Relaxed structures: P63/mmc BN(0001) on I-42d CuGaSe2(101)

13 cells of BN(0001) on 2 of CuGaSe2(101), with [4-510] along [11-1]; the film is strained by +2.8% and −4.4% in the plane and +0.1% along its normal. The learned potential PET-MAD placed the film on the substrate, for up to three pairs of terminations. DFT then relaxed up to 6 Å on each side of the interface, with the rest of the substrate held and the rest of the film rigid, and the same atoms of each slab alone.

The interface (78 B, 20 Cu, 20 Ga, 78 N and 40 Se atoms), relaxed in r2SCAN+rVV10:
236
Lattice="-2.7971 6.1885 0 -8.3915 -6.1885 0 0 0 57.6" pbc="T T F"
Se -9.774 -0.883 6.892
Se -4.179 -0.883 6.892
Se -7.077 -3.274 7.903
Se -4.28 2.914 7.903
Ga -8.784 0.838 8.08
Ga -3.19 0.838 8.08
Ga -5.606 -1.532 8.677
Ga -2.809 4.657 8.677
Se -6.907 0.423 9.456
Se -1.313 0.423 9.456
Cu -8.279 -3.852 9.896
Cu -5.482 2.336 9.896
Se -9.787 -2.083 10.593
Se -4.193 -2.083 10.593
Cu -8.424 -0.21 11.209
Cu -2.83 -0.21 11.209
Se -6.998 -4.522 11.827
Se -4.201 1.666 11.827
Ga -5.594 -2.662 12.469
Ga -2.797 3.527 12.469
Se -7.014 -0.798 13.092
Se -1.42 -0.798 13.092
Ga -8.392 -5.124 13.716
Ga -5.594 1.065 13.716
Se -6.993 2.938 14.359
Se -1.399 2.938 14.359
Cu -8.392 -1.397 14.964
Cu -2.797 -1.397 14.964
Se -9.768 0.466 15.587
Se -4.174 0.466 15.587
Cu -5.594 -3.859 16.211
Cu -2.797 2.329 16.211
Se -6.993 -2.006 16.816
Se -4.196 4.183 16.816
Ga -5.594 -0.133 17.459
Ga -2.797 6.055 17.459
Se -7.014 1.73 18.083
Se -1.42 1.73 18.083
Ga -8.392 -2.595 18.706
Ga -5.594 3.593 18.706
Se -9.79 -0.722 19.349
Se -4.196 -0.722 19.349
Cu -8.392 1.131 19.954
Cu -2.797 1.131 19.954
Se -6.971 -3.194 20.578
Se -4.174 2.994 20.578
Cu -5.594 -1.331 21.201
Cu -2.797 4.858 21.201
Se -6.993 0.523 21.806
Se -1.399 0.523 21.806
Ga -8.392 -3.793 22.449
Ga -5.594 2.396 22.449
Se -9.812 -1.93 23.073
Se -4.217 -1.93 23.073
Ga -8.392 -0.066 23.697
Ga -2.797 -0.066 23.697
Se -6.993 -4.382 24.34
Se -4.196 1.806 24.34
Cu -5.594 -2.529 24.944
Cu -2.797 3.66 24.944
Se -6.971 -0.665 25.568
Se -1.377 -0.665 25.568
Cu -8.407 -4.989 26.172
Cu -5.576 1.18 26.198
Se -6.969 3.044 26.762
Se -1.4 3.05 26.787
Ga -8.389 -1.284 27.434
Ga -2.774 -1.296 27.454
Se -9.797 0.61 28.006
Se -4.146 0.627 28.035
Ga -5.517 -3.75 28.688
Ga -2.684 2.459 28.77
Se -6.872 -1.788 29.28
Se -4.115 4.379 29.355
Cu -0.293 0.437 29.597
Cu -5.873 0.455 29.559
Cu -8.413 -3.104 30.274
Cu -5.67 3.046 30.342
Se -7.422 1.699 30.745
Se -1.733 1.77 30.839
N -4.376 -1.284 33.542
N -5.435 3.008 33.517
B -3.006 -1.764 33.566
B -4.737 0.133 33.583
N -3.705 1.108 33.615
N -1.984 -0.795 33.748
N -6.099 0.622 33.703
B -6.462 2.038 33.694
B -4.074 2.519 33.675
B -5.383 -2.247 33.825
B -2.361 0.614 33.846
N -5.008 -3.655 33.922
B -7.1 -0.34 33.999
N -3.074 3.483 33.965
B -3.445 4.895 34.02
N -6.728 -1.753 34.054
N -8.441 0.156 34.243
B -8.811 1.569 34.194
N -1.372 1.57 34.205
B -1.734 2.986 34.212
B -8.402 -5.105 34.333
B -7.739 -2.717 34.302
N -10.837 -0.332 34.329
N -7.369 -4.13 34.368
N -9.104 -2.232 34.397
B -9.469 -0.817 34.355
B -4.162 -1.236 37.01
N -4.528 0.177 36.972
B -5.889 0.666 37.045
N -6.261 2.077 36.989
N -5.188 -2.208 37.095
N -2.799 -1.724 37.055
B -5.234 3.05 37.059
B -3.514 1.145 37.181
B -7.612 2.569 37.153
N -3.882 2.557 37.215
B -6.531 -1.712 37.303
B -1.799 -0.762 37.339
N -6.902 -0.301 37.253
N -2.174 0.648 37.404
N -8.615 1.607 37.422
B -8.247 0.194 37.455
B -2.881 3.52 37.492
B -7.17 -4.089 37.579
N -7.536 -2.676 37.565
B -1.161 1.616 37.609
N -3.256 4.928 37.56
N -8.193 -5.062 37.692
B -8.895 -2.187 37.654
N -9.261 -0.773 37.659
B -10.624 -0.286 37.665
N -1.531 3.026 37.66
B -8.135 -4.954 40.728
N -7.119 -3.982 40.728
B -7.489 -2.574 40.728
N -8.84 -2.078 40.728
B -5.122 -2.098 40.728
N -6.473 -1.602 40.728
B -2.756 -1.622 40.728
N -4.106 -1.126 40.728
B -9.211 -0.67 40.728
N -1.739 -0.65 40.728
N -10.561 -0.174 40.728
B -6.844 -0.194 40.728
N -8.194 0.302 40.728
B -4.477 0.282 40.728
N -5.828 0.778 40.728
B -2.11 0.758 40.728
N -3.461 1.254 40.728
B -8.565 1.71 40.728
N -1.094 1.73 40.728
B -6.198 2.186 40.728
N -7.549 2.682 40.728
B -3.831 2.662 40.728
B -1.465 3.138 40.728
N -5.182 3.159 40.728
N -2.815 3.634 40.728
B -3.186 5.042 40.728
N -8.138 -4.96 43.969
B -7.121 -3.988 43.968
N -7.492 -2.58 43.969
B -8.842 -2.084 43.968
N -5.125 -2.104 43.969
B -6.476 -1.608 43.968
N -2.758 -1.628 43.969
B -4.109 -1.132 43.968
N -9.213 -0.676 43.969
B -1.742 -0.656 43.968
B -10.564 -0.18 43.968
N -6.847 -0.199 43.969
B -8.197 0.296 43.968
N -4.48 0.277 43.969
B -5.83 0.772 43.968
N -2.113 0.752 43.969
B -3.463 1.248 43.968
N -8.568 1.705 43.969
B -1.097 1.724 43.968
N -6.201 2.181 43.969
B -7.552 2.676 43.968
N -3.834 2.657 43.969
N -1.467 3.133 43.969
B -5.185 3.153 43.968
B -2.818 3.629 43.968
N -3.189 5.037 43.969
B -8.115 -4.922 47.298
N -7.099 -3.95 47.298
N -4.732 -3.473 47.298
B -7.47 -2.542 47.298
B -5.103 -2.066 47.298
N -8.82 -2.045 47.298
N -6.454 -1.569 47.298
B -2.736 -1.59 47.298
N -4.087 -1.093 47.298
B -9.191 -0.638 47.298
N -1.72 -0.617 47.298
B -6.824 -0.162 47.298
N -10.542 -0.141 47.298
N -8.175 0.335 47.298
B -4.457 0.314 47.298
N -5.808 0.811 47.298
B -2.091 0.79 47.298
N -3.441 1.287 47.298
B -8.546 1.742 47.298
N -1.074 1.763 47.298
B -6.179 2.218 47.298
B -3.812 2.694 47.298
N -5.162 3.191 47.298
B -1.445 3.171 47.298
N -2.796 3.667 47.298
B -3.166 5.075 47.298
N -8.155 -4.977 50.629
B -7.139 -4.005 50.63
N -7.51 -2.596 50.629
B -8.861 -2.101 50.63
N -5.143 -2.121 50.629
B -6.494 -1.625 50.63
N -2.776 -1.645 50.629
B -4.127 -1.149 50.63
N -9.231 -0.692 50.629
B -1.76 -0.673 50.63
B -10.582 -0.197 50.63
N -6.864 -0.216 50.629
B -8.215 0.28 50.63
N -4.497 0.26 50.629
N -2.13 0.736 50.629
B -5.848 0.756 50.63
B -3.482 1.232 50.63
N -8.585 1.688 50.629
B -1.115 1.708 50.63
N -6.219 2.164 50.629
N -3.852 2.64 50.629
B -7.57 2.66 50.63
B -5.203 3.136 50.63
N -1.485 3.116 50.629
B -2.836 3.612 50.63
N -3.206 5.02 50.629

The strained slab of P63/mmc BN(0001) alone (78 B and 78 N atoms), relaxed in r2SCAN+rVV10:
156
Lattice="-2.7971 6.1885 0 -8.3915 -6.1885 0 0 0 30.72" pbc="T T F"
N -5.757 2.831 6.722
B -3.325 -1.943 6.778
N -4.697 -1.461 6.768
B -5.058 -0.044 6.786
N -4.021 0.932 6.789
N -6.423 0.442 6.911
B -6.785 1.859 6.889
B -4.395 2.344 6.87
N -2.299 -0.972 6.955
B -2.677 0.439 7.042
N -5.337 -3.839 7.114
B -5.705 -2.423 7.061
N -3.392 3.305 7.181
N -7.044 -1.929 7.336
B -7.415 -0.515 7.264
B -3.764 4.718 7.253
N -1.688 1.393 7.415
N -8.756 -0.022 7.533
B -9.128 1.391 7.457
B -2.053 2.809 7.454
B -8.722 -5.284 7.597
B -8.055 -2.895 7.596
B -9.787 -0.996 7.648
N -2.767 5.675 7.6
N -7.686 -4.309 7.663
N -9.425 -2.413 7.689
N -6.279 2.057 10.23
N -5.212 -2.229 10.313
B -4.178 -1.258 10.281
N -4.541 0.158 10.254
B -5.909 0.644 10.285
N -2.816 -1.746 10.384
B -7.637 2.547 10.379
B -5.25 3.027 10.371
B -6.558 -1.736 10.536
N -6.93 -0.324 10.473
B -3.533 1.12 10.53
N -3.904 2.532 10.582
B -1.822 -0.788 10.717
B -8.272 0.171 10.715
N -8.64 1.585 10.665
N -7.554 -2.696 10.848
N -2.198 0.622 10.793
B -7.19 -4.111 10.877
B -2.905 3.494 10.886
B -8.913 -2.209 10.994
N -9.276 -0.794 10.989
B -10.643 -0.309 11.039
B -1.182 1.592 11.002
N -3.28 4.904 10.962
N -8.209 -5.083 11.063
N -1.552 3.004 11.056
B -8.204 -5.023 14.126
N -7.188 -4.051 14.126
B -7.558 -2.643 14.126
B -5.192 -2.167 14.126
N -8.909 -2.146 14.126
N -6.542 -1.67 14.126
B -2.825 -1.691 14.126
N -4.175 -1.194 14.126
B -9.28 -0.739 14.126
N -1.809 -0.718 14.126
B -6.913 -0.262 14.126
N -10.63 -0.242 14.126
N -8.264 0.234 14.126
B -4.546 0.213 14.126
N -5.897 0.71 14.126
B -2.179 0.69 14.126
N -3.53 1.186 14.126
B -8.634 1.642 14.126
N -1.163 1.662 14.126
B -6.267 2.118 14.126
N -7.618 2.614 14.126
B -3.901 2.594 14.126
N -5.251 3.09 14.126
B -1.534 3.07 14.126
N -2.884 3.566 14.126
B -3.255 4.974 14.126
N -8.207 -5.028 17.366
B -7.19 -4.056 17.366
N -7.561 -2.648 17.366
B -8.912 -2.152 17.366
N -5.194 -2.172 17.366
B -6.545 -1.676 17.366
N -2.828 -1.696 17.366
B -4.178 -1.2 17.366
N -9.283 -0.744 17.366
B -1.811 -0.724 17.366
N -6.916 -0.268 17.366
B -10.633 -0.248 17.366
B -8.266 0.228 17.366
N -4.549 0.208 17.366
B -5.899 0.704 17.366
N -2.182 0.684 17.366
B -3.533 1.18 17.366
N -8.637 1.636 17.366
B -1.166 1.656 17.366
N -6.27 2.112 17.366
B -7.621 2.608 17.366
N -3.903 2.588 17.366
B -5.254 3.084 17.366
N -1.536 3.064 17.366
B -2.887 3.56 17.366
N -3.258 4.968 17.366
B -8.184 -4.991 20.695
N -7.168 -4.018 20.696
B -7.539 -2.611 20.695
N -8.889 -2.114 20.696
B -5.172 -2.134 20.695
B -2.805 -1.658 20.695
N -6.523 -1.638 20.696
N -4.156 -1.162 20.696
B -9.26 -0.706 20.695
N -1.789 -0.686 20.696
N -10.611 -0.21 20.696
B -6.893 -0.23 20.695
B -4.527 0.246 20.695
N -8.244 0.266 20.696
N -5.877 0.742 20.696
B -2.16 0.722 20.695
N -3.51 1.218 20.696
B -8.615 1.674 20.695
N -1.143 1.694 20.696
B -6.248 2.15 20.695
N -7.598 2.646 20.696
B -3.881 2.626 20.695
N -5.232 3.123 20.696
B -1.514 3.102 20.695
N -2.865 3.599 20.696
B -3.236 5.006 20.695
N -8.224 -5.045 24.027
B -7.208 -4.073 24.028
N -7.579 -2.665 24.027
B -8.93 -2.169 24.028
N -5.212 -2.189 24.027
B -6.563 -1.693 24.028
N -2.845 -1.713 24.027
B -4.196 -1.217 24.028
N -9.3 -0.761 24.027
B -1.829 -0.741 24.028
B -10.651 -0.265 24.028
N -6.933 -0.285 24.027
B -8.284 0.211 24.028
N -4.566 0.191 24.027
B -5.917 0.687 24.028
N -2.2 0.667 24.027
B -3.551 1.163 24.028
N -8.654 1.619 24.027
B -1.184 1.639 24.028
N -6.288 2.095 24.027
B -7.639 2.591 24.028
N -3.921 2.571 24.027
N -1.554 3.047 24.027
B -5.272 3.067 24.028
B -2.905 3.543 24.028
N -3.275 4.951 24.027

The interface (78 B, 20 Cu, 20 Ga, 78 N and 40 Se atoms), relaxed in r2SCAN+rVV10:
236
Lattice="-2.7971 6.1885 0 -8.3915 -6.1885 0 0 0 57.6" pbc="T T F"
Se -7.374 1.667 6.816
Se -1.78 1.667 6.816
Cu -8.472 -5.806 7.506
Cu -5.675 0.382 7.506
Cu -8.714 -3.24 8.101
Cu -5.917 2.949 8.101
Se -9.686 -0.962 8.399
Se -4.092 -0.962 8.399
Ga -8.307 1.01 8.907
Ga -2.712 1.01 8.907
Se -6.971 -3.348 9.652
Se -4.174 2.841 9.652
Ga -5.59 -1.436 10.249
Ga -2.793 4.752 10.249
Se -6.996 0.419 10.887
Se -1.402 0.419 10.887
Cu -8.397 -3.923 11.491
Cu -5.6 2.265 11.491
Se -9.768 -2.063 12.114
Se -4.174 -2.063 12.114
Cu -8.392 -0.199 12.738
Cu -2.797 -0.199 12.738
Se -6.993 -4.535 13.342
Se -4.196 1.654 13.342
Ga -5.594 -2.662 13.986
Ga -2.797 3.527 13.986
Se -7.014 -0.798 14.609
Se -1.42 -0.798 14.609
Ga -8.392 -5.124 15.233
Ga -5.594 1.065 15.233
Se -6.993 2.938 15.876
Se -1.399 2.938 15.876
Cu -8.392 -1.397 16.481
Cu -2.797 -1.397 16.481
Se -9.768 0.466 17.105
Se -4.174 0.466 17.105
Cu -5.594 -3.859 17.728
Cu -2.797 2.329 17.728
Se -6.993 -2.006 18.333
Se -4.196 4.183 18.333
Ga -5.594 -0.133 18.976
Ga -2.797 6.055 18.976
Se -7.014 1.73 19.6
Se -1.42 1.73 19.6
Ga -8.392 -2.595 20.223
Ga -5.594 3.593 20.223
Se -9.79 -0.722 20.866
Se -4.196 -0.722 20.866
Cu -8.392 1.131 21.471
Cu -2.797 1.131 21.471
Se -6.971 -3.194 22.095
Se -4.174 2.994 22.095
Cu -5.594 -1.331 22.719
Cu -2.797 4.858 22.719
Se -6.993 0.523 23.323
Se -1.399 0.523 23.323
Ga -8.392 -3.793 23.966
Ga -5.594 2.396 23.966
Se -9.812 -1.93 24.59
Se -4.217 -1.93 24.59
Ga -8.392 -0.066 25.214
Ga -2.797 -0.066 25.214
Se -6.997 -4.395 25.865
Se -4.191 1.798 25.866
Cu -5.603 -2.531 26.478
Cu -2.795 3.661 26.49
Se -6.977 -0.654 27.081
Se -1.383 -0.651 27.087
Cu -8.277 -5.074 27.804
Cu -5.471 1.104 27.798
Se -9.682 -3.156 28.248
Se -6.884 3.018 28.215
Ga -8.378 -1.192 29.004
Ga -2.8 -1.207 28.992
Ga -5.958 -3.582 29.585
Ga -3.174 2.605 29.605
Se -9.858 0.54 29.79
Se -4.265 0.53 29.79
Se -6.896 -1.816 30.742
Se -4.203 4.309 30.78
B -7.939 -5.232 33.617
B -9.672 -3.332 33.65
N -10.37 -0.459 33.588
N -0.918 1.44 33.603
N -8.642 -2.358 33.684
B -9.01 -0.946 33.722
N -6.914 -4.259 33.774
N -2.643 3.344 33.76
B -3.005 4.761 33.752
B -7.29 -2.849 33.87
B -1.922 0.478 33.902
N -1.551 -0.931 33.989
N -7.998 0.021 33.962
B -8.372 1.432 34.028
B -3.639 2.388 34.093
N -6.292 -1.89 34.191
B -6.658 -0.476 34.216
N -3.26 0.977 34.159
N -7.373 2.394 34.339
B -5.35 4.296 34.279
B -4.938 -2.379 34.355
N -3.908 -1.403 34.443
B -4.277 0.009 34.376
N -5.644 0.494 34.439
B -6.007 1.909 34.412
N -4.976 2.885 34.351
N -8.126 -5.355 36.996
B -10.555 -0.579 37.047
N -1.465 2.733 37.043
B -8.827 -2.481 37.062
N -9.192 -1.068 37.051
B -1.092 1.323 37.112
B -7.105 -4.385 37.16
N -7.472 -2.972 37.188
B -2.812 3.227 37.244
N -3.185 4.638 37.183
B -8.187 -0.102 37.303
B -1.728 -1.054 37.409
N -2.097 0.358 37.362
N -8.558 1.308 37.358
B -6.471 -2.008 37.459
N -6.846 -0.598 37.523
N -3.809 2.267 37.537
N -5.124 -2.503 37.648
B -3.442 0.854 37.561
B -7.549 2.275 37.591
N -2.734 -2.017 37.665
B -4.097 -1.529 37.706
N -4.462 -0.116 37.726
B -5.824 0.372 37.68
N -6.193 1.784 37.719
B -5.165 2.759 37.664
B -8.048 -5.231 40.762
N -7.032 -4.258 40.762
B -7.402 -2.85 40.762
N -8.753 -2.354 40.762
B -5.036 -2.374 40.762
N -6.386 -1.878 40.762
B -2.669 -1.898 40.762
N -4.019 -1.402 40.762
B -9.124 -0.946 40.762
N -1.653 -0.926 40.762
B -6.757 -0.47 40.762
N -10.474 -0.45 40.762
N -8.107 0.026 40.762
B -4.39 0.006 40.762
N -5.741 0.502 40.762
B -2.023 0.482 40.762
N -3.374 0.978 40.762
B -8.478 1.434 40.762
N -1.007 1.454 40.762
B -6.111 1.91 40.762
N -7.462 2.406 40.762
B -3.745 2.386 40.762
N -5.095 2.882 40.762
B -1.378 2.862 40.762
N -2.728 3.358 40.762
B -3.099 4.766 40.762
N -8.051 -5.236 44.003
B -7.034 -4.264 44.003
N -7.405 -2.856 44.003
B -8.756 -2.36 44.003
N -5.038 -2.38 44.003
B -6.389 -1.884 44.003
N -2.672 -1.904 44.003
B -4.022 -1.408 44.003
N -9.127 -0.952 44.003
B -1.655 -0.932 44.003
B -10.477 -0.456 44.003
N -6.76 -0.476 44.003
B -8.11 0.02 44.003
N -4.393 0 44.003
B -5.743 0.496 44.003
N -2.026 0.476 44.003
B -3.377 0.972 44.003
N -8.481 1.428 44.003
B -1.01 1.448 44.003
N -6.114 1.905 44.003
B -7.465 2.4 44.003
N -3.747 2.38 44.003
B -5.098 2.876 44.003
N -1.381 2.857 44.003
B -2.731 3.353 44.003
N -3.102 4.761 44.003
B -8.028 -5.198 47.332
N -7.012 -4.226 47.333
B -7.383 -2.818 47.332
N -8.733 -2.322 47.333
B -5.016 -2.342 47.332
B -2.649 -1.866 47.332
N -6.367 -1.846 47.333
N -4 -1.369 47.333
B -9.104 -0.914 47.332
N -1.633 -0.893 47.333
N -10.455 -0.417 47.333
B -6.737 -0.438 47.332
B -4.371 0.038 47.332
N -8.088 0.059 47.333
N -5.721 0.535 47.333
B -2.004 0.514 47.332
N -3.354 1.011 47.333
B -8.459 1.466 47.332
N -0.987 1.487 47.333
B -6.092 1.942 47.332
N -7.442 2.439 47.333
B -3.725 2.418 47.332
N -5.076 2.915 47.333
B -1.358 2.894 47.332
N -2.709 3.391 47.333
B -3.08 4.798 47.332
N -8.068 -5.253 50.663
B -7.052 -4.281 50.665
N -7.423 -2.873 50.663
B -8.774 -2.377 50.665
N -5.056 -2.397 50.663
B -6.407 -1.901 50.665
N -2.689 -1.921 50.663
B -4.04 -1.425 50.665
N -9.144 -0.969 50.663
B -1.673 -0.949 50.665
B -10.495 -0.473 50.665
N -6.777 -0.493 50.663
B -8.128 0.003 50.665
N -4.41 -0.016 50.663
B -5.761 0.479 50.665
N -2.043 0.46 50.663
B -3.395 0.955 50.665
N -8.498 1.412 50.663
B -1.028 1.431 50.665
N -6.132 1.888 50.663
B -7.483 2.384 50.665
N -3.765 2.364 50.663
N -1.398 2.84 50.663
B -5.116 2.859 50.665
B -2.749 3.336 50.665
N -3.119 4.744 50.663
